Relaxed point defects in Ba4Ca2Al9 (R-3m)

Each is one defect in a periodic cell, named by the atoms that it adds and removes. Nearby atoms may have rearranged, and its site needn't be the most stable one. Unless it was free, the lattice is the bulk crystal's, which may come from another functional.

One interstitial H atom (Al9Ba4Ca2H), relaxed in r2SCAN with the lattice free:
16
Lattice="2.9535 -5.1008 0.0278 0 -10.2015 0.0555 0 23.8774 -13.6429" pbc="T T T"
Ca 2.94 12.068 -13.082
Al 1.512 14.657 -11.494
Al 2.933 6.916 -11.44
Al 1.405 9.555 -11.45
Ba 0.001 6.987 -9.395
Al 2.951 8.693 -9.392
Ba 2.823 5.301 -8.071
H 0.927 6.928 -6.892
Ba 2.823 -1.648 -5.657
Ba 0.001 6.868 -4.388
Al 2.951 -5.039 -4.335
Al 1.405 -5.902 -2.278
Al 2.933 -3.262 -2.288
Al 1.512 -0.802 -2.289
Ca 2.94 -8.415 -0.646
Al 2.935 -5.011 -0.07
